Relaxed structures: P42/nmc HfO2(100) on F-43m LiAlGe(110)

4 cells of HfO2(100) on 3 of LiAlGe(110), with [010] along [1-1-2]; the film is strained by +2.2% and +0.0% in the plane and −1.0% along its normal. The learned potential PET-MAD placed the film on the substrate, for up to three pairs of terminations. DFT then relaxed up to 6 Å on each side of the interface, with the rest of the substrate held and the rest of the film rigid, and the same atoms of each slab alone.

The interface (33 Al, 33 Ge, 44 Hf, 33 Li and 88 O atoms), relaxed in r2SCAN+rVV10:
231
Lattice="4.2082 5.9513 0 -8.4164 5.9513 0 0 0 56" pbc="T T F"
Li -4.209 5.789 7.053
Li -0.001 5.789 7.053
Li -4.209 11.741 7.053
Ge -6.313 7.388 7.274
Ge -2.105 7.388 7.274
Ge 2.103 7.388 7.274
Al -0.001 2.587 7.834
Al -4.209 8.538 7.834
Al 0 8.538 7.834
Al -6.312 6.014 9.419
Al -2.104 6.014 9.419
Al 2.105 6.014 9.419
Li -2.104 3.006 9.519
Li 2.104 3.006 9.519
Ge -4.208 4.513 9.46
Ge 0.001 4.513 9.46
Li -2.104 8.957 9.519
Ge -4.208 10.464 9.46
Al 0 2.965 11.576
Li -4.208 5.945 11.586
Li 0.001 5.945 11.586
Ge -6.312 7.429 11.603
Ge -2.104 7.429 11.603
Ge 2.104 7.429 11.603
Al -4.208 8.917 11.576
Al 0 8.917 11.576
Li -4.208 11.896 11.586
Li -2.104 2.976 13.686
Li 2.104 2.976 13.686
Ge -4.208 4.463 13.686
Ge 0 4.463 13.686
Al -6.312 5.951 13.686
Al -2.104 5.951 13.686
Al 2.104 5.951 13.686
Li -2.104 8.927 13.686
Ge -4.208 10.415 13.686
Li 0 0 15.79
Ge -2.104 1.488 15.79
Al -4.208 2.976 15.79
Al 0 2.976 15.79
Li -4.208 5.951 15.79
Li 0 5.951 15.79
Ge -6.312 7.439 15.79
Ge -2.104 7.439 15.79
Al -4.208 8.927 15.79
Li -2.104 2.976 17.894
Li 2.104 2.976 17.894
Ge -4.208 4.463 17.894
Ge 0 4.463 17.894
Al -6.312 5.951 17.894
Al -2.104 5.951 17.894
Al 2.104 5.951 17.894
Li -2.104 8.927 17.894
Ge -4.208 10.415 17.894
Li 0 0 19.998
Ge -2.104 1.488 19.998
Al -4.208 2.976 19.998
Al 0 2.976 19.998
Li -4.208 5.951 19.998
Li 0 5.951 19.998
Ge -6.312 7.439 19.998
Ge -2.104 7.439 19.998
Al -4.208 8.927 19.998
Li -2.104 2.976 22.102
Li 2.104 2.976 22.102
Ge -4.208 4.463 22.102
Ge 0 4.463 22.102
Al -6.312 5.951 22.102
Al -2.104 5.951 22.102
Al 2.104 5.951 22.102
Li -2.104 8.927 22.102
Ge -4.208 10.415 22.102
Ge -2.078 1.504 24.227
Al 0 3.017 24.196
Li -4.216 5.927 24.202
Li 4.186 5.926 24.214
Li 0.013 5.992 24.189
Ge -6.335 7.414 24.196
Ge -2.122 7.428 24.24
Al -4.223 8.89 24.206
Al -0.001 8.914 24.191
Li -2.024 3.014 26.341
Li 1.992 2.956 26.258
Ge -4.219 4.408 26.257
Ge 0.027 4.596 26.276
Al -6.324 5.929 26.311
Al -2.149 5.915 26.367
Al 2.155 6.03 26.395
Li -2.098 8.9 26.359
Ge -4.239 10.378 26.367
Al -4.338 8.479 28.073
Al 0.072 3.084 28.282
Al -0.008 8.78 28.289
Ge -1.951 1.605 28.526
Li -4.399 5.651 28.549
Ge -6.504 7.34 28.453
Ge -2.163 7.326 28.576
Li 0.077 5.894 28.695
Li -4.2 11.342 28.826
O -4.526 4.036 29.529
O 0.346 4.285 29.611
O 3.535 5.008 30.802
Hf -0.809 1.089 31.077
Hf 1.535 4.393 31.144
O -4.905 6.567 31.108
Hf -4.876 4.502 31.343
O 1.429 6.458 31.342
Hf -2.946 7.216 31.268
O 0.941 2.34 31.449
O -2.805 5.115 31.461
O -2.436 9.271 31.461
Hf -6.102 7.362 32.647
O -1.669 2.236 32.742
O 0.226 4.881 32.823
O -1.572 6.861 32.793
O 0.214 0.399 32.856
O -4.036 3.341 32.855
O 2.57 3.669 32.882
Hf -1.693 4.25 32.863
Hf -3.693 10.128 32.91
Hf 0.51 7.179 33.014
O -4.026 7.944 33.031
O -5.984 5.259 33.081
O 1.728 6.301 34.517
O -2.429 4.819 34.586
O -6.671 7.758 34.605
O -2.494 9.283 34.617
Hf -0.503 1.195 34.654
Hf 1.559 4.139 34.658
Hf -4.814 4.225 34.701
Hf -2.683 7.2 34.675
O -4.587 10.759 34.741
O -0.312 3.254 34.789
O -0.389 7.783 34.786
O -4.434 6.198 34.959
O 0.296 0.617 36.438
O -1.821 2.108 36.44
O -3.912 3.593 36.438
O 2.4 3.593 36.438
Hf -1.583 4.17 36.438
O -6.03 5.084 36.44
O 0.283 5.084 36.44
O -1.808 6.568 36.438
Hf -5.791 7.146 36.438
Hf 0.521 7.146 36.438
O -3.926 8.059 36.44
Hf -3.687 10.121 36.438
Hf -0.555 1.208 38.202
O -0.316 3.271 38.203
Hf -4.763 4.183 38.202
Hf 1.549 4.183 38.202
O -2.431 4.767 38.202
O -4.524 6.246 38.203
O 1.788 6.246 38.203
Hf -2.659 7.159 38.202
O -6.639 7.742 38.202
O -0.327 7.742 38.202
O -2.42 9.222 38.203
O -4.535 10.718 38.202
O 0.296 0.617 39.965
O -1.821 2.108 39.967
O -3.912 3.593 39.965
O 2.4 3.593 39.965
Hf -1.583 4.17 39.965
O -6.03 5.084 39.967
O 0.283 5.084 39.967
O -1.808 6.568 39.965
Hf -5.791 7.146 39.965
Hf 0.521 7.146 39.965
O -3.926 8.059 39.967
Hf -3.687 10.121 39.965
Hf -0.555 1.208 41.729
O -0.316 3.271 41.73
Hf -4.763 4.183 41.729
Hf 1.549 4.183 41.729
O -2.431 4.767 41.729
O -4.524 6.246 41.73
O 1.788 6.246 41.73
Hf -2.659 7.159 41.729
O -6.639 7.742 41.729
O -0.327 7.742 41.729
O -2.42 9.222 41.73
O -4.535 10.718 41.729
O 0.296 0.617 43.492
O -1.821 2.108 43.494
O -3.912 3.593 43.492
O 2.4 3.593 43.492
Hf -1.583 4.17 43.492
O -6.03 5.084 43.494
O 0.283 5.084 43.494
O -1.808 6.568 43.492
Hf -5.791 7.146 43.492
Hf 0.521 7.146 43.492
O -3.926 8.059 43.494
Hf -3.687 10.121 43.492
O -0.289 3.251 45.139
O -4.497 6.226 45.139
O 1.815 6.226 45.139
O -2.393 9.202 45.139
Hf -0.603 1.235 45.154
Hf -4.812 4.211 45.154
Hf 1.501 4.211 45.154
Hf -2.708 7.186 45.154
O -2.399 4.769 45.306
O -6.607 7.744 45.306
O -0.295 7.744 45.306
O -4.503 10.72 45.306
O 0.125 0.743 47.05
O -2.024 2.256 47.077
O -4.083 3.719 47.05
O 2.229 3.719 47.05
O -6.232 5.231 47.077
O 0.08 5.231 47.077
O -1.979 6.694 47.05
O -4.128 8.207 47.077
Hf -1.928 4.421 47.328
Hf -6.136 7.396 47.328
Hf 0.176 7.396 47.328
Hf -4.032 10.372 47.328
Hf -0.919 1.476 48.584
Hf -5.127 4.452 48.584
Hf 1.185 4.452 48.584
Hf -3.023 7.428 48.584
O 1.198 2.215 48.852
O -0.777 3.606 48.901
O -3.01 5.191 48.852
O 3.302 5.191 48.852
O -4.985 6.582 48.901
O 1.327 6.582 48.901
O -0.906 8.166 48.852
O -2.881 9.557 48.901

The strained slab of P42/nmc HfO2(100) alone (44 Hf and 88 O atoms), relaxed in r2SCAN+rVV10:
132
Lattice="4.2082 5.9513 0 -8.4164 5.9513 0 0 0 32" pbc="T T F"
O 1.18 2.188 7.125
O -0.795 3.581 7.083
O -3.028 5.163 7.126
O 3.284 5.163 7.126
O -5.003 6.557 7.083
O 1.31 6.557 7.083
O -0.924 8.139 7.126
O -2.899 9.533 7.083
Hf -0.933 1.448 7.395
Hf -5.141 4.424 7.395
Hf 1.171 4.424 7.395
Hf -3.037 7.4 7.395
Hf -1.94 4.391 8.648
Hf -6.148 7.367 8.648
Hf 0.164 7.367 8.648
Hf -4.044 10.343 8.648
O 0.118 0.708 8.916
O -2.032 2.224 8.904
O -4.09 3.683 8.916
O 2.222 3.683 8.916
O -6.24 5.199 8.904
O 0.072 5.199 8.904
O -1.986 6.659 8.916
O -4.136 8.175 8.904
O -2.425 4.744 10.664
O -6.633 7.719 10.664
O -0.321 7.719 10.664
O -4.529 10.695 10.664
Hf -0.617 1.212 10.81
O -0.309 3.23 10.827
Hf -4.826 4.188 10.81
Hf 1.487 4.188 10.81
O -4.517 6.206 10.827
O 1.795 6.206 10.827
Hf -2.721 7.163 10.81
O -2.413 9.181 10.827
O 0.284 0.589 12.472
O -1.834 2.08 12.474
O -3.924 3.565 12.472
O 2.388 3.565 12.472
Hf -1.595 4.142 12.472
O -6.042 5.056 12.474
O 0.27 5.056 12.474
O -1.82 6.541 12.472
Hf -5.803 7.118 12.472
Hf 0.509 7.118 12.472
O -3.938 8.032 12.474
Hf -3.699 10.094 12.472
Hf -0.567 1.18 14.236
O -0.328 3.243 14.237
Hf -4.775 4.156 14.236
Hf 1.537 4.156 14.236
O -2.443 4.739 14.236
O -4.536 6.219 14.237
O 1.776 6.219 14.237
Hf -2.671 7.131 14.236
O -6.651 7.715 14.236
O -0.339 7.715 14.236
O -2.432 9.194 14.237
O -4.547 10.69 14.236
O 0.284 0.589 15.999
O -1.834 2.08 16.001
O -3.924 3.565 15.999
O 2.388 3.565 15.999
Hf -1.595 4.142 15.999
O -6.042 5.056 16.001
O 0.27 5.056 16.001
O -1.82 6.541 15.999
Hf -5.803 7.118 15.999
Hf 0.509 7.118 15.999
O -3.938 8.032 16.001
Hf -3.699 10.094 15.999
Hf -0.567 1.18 17.763
O -0.328 3.243 17.764
Hf -4.775 4.156 17.763
Hf 1.537 4.156 17.763
O -2.443 4.739 17.763
O -4.536 6.219 17.764
O 1.776 6.219 17.764
Hf -2.671 7.131 17.763
O -6.651 7.715 17.763
O -0.339 7.715 17.763
O -2.432 9.194 17.764
O -4.547 10.69 17.763
O 0.284 0.589 19.526
O -1.834 2.08 19.528
O -3.924 3.565 19.526
O 2.388 3.565 19.526
Hf -1.595 4.142 19.526
O -6.042 5.056 19.528
O 0.27 5.056 19.528
O -1.82 6.541 19.526
Hf -5.803 7.118 19.526
Hf 0.509 7.118 19.526
O -3.938 8.032 19.528
Hf -3.699 10.094 19.526
Hf -0.616 1.207 21.188
O -0.301 3.223 21.173
Hf -4.824 4.183 21.188
Hf 1.488 4.183 21.188
O -4.51 6.199 21.173
O 1.803 6.199 21.173
Hf -2.72 7.159 21.188
O -2.406 9.174 21.173
O -2.411 4.741 21.341
O -6.62 7.716 21.341
O -0.307 7.716 21.341
O -4.516 10.692 21.341
O 0.113 0.715 23.084
O -2.036 2.228 23.111
O -4.095 3.691 23.084
O 2.217 3.691 23.084
O -6.244 5.204 23.111
O 0.068 5.204 23.111
O -1.991 6.667 23.084
O -4.14 8.179 23.111
Hf -1.941 4.393 23.362
Hf -6.149 7.369 23.362
Hf 0.164 7.369 23.362
Hf -4.045 10.344 23.362
Hf -0.931 1.448 24.618
Hf -5.139 4.424 24.618
Hf 1.173 4.424 24.618
Hf -3.035 7.4 24.618
O 1.186 2.187 24.886
O -0.789 3.578 24.935
O -3.023 5.163 24.886
O 3.29 5.163 24.886
O -4.998 6.554 24.935
O 1.315 6.554 24.935
O -0.918 8.139 24.886
O -2.894 9.53 24.935
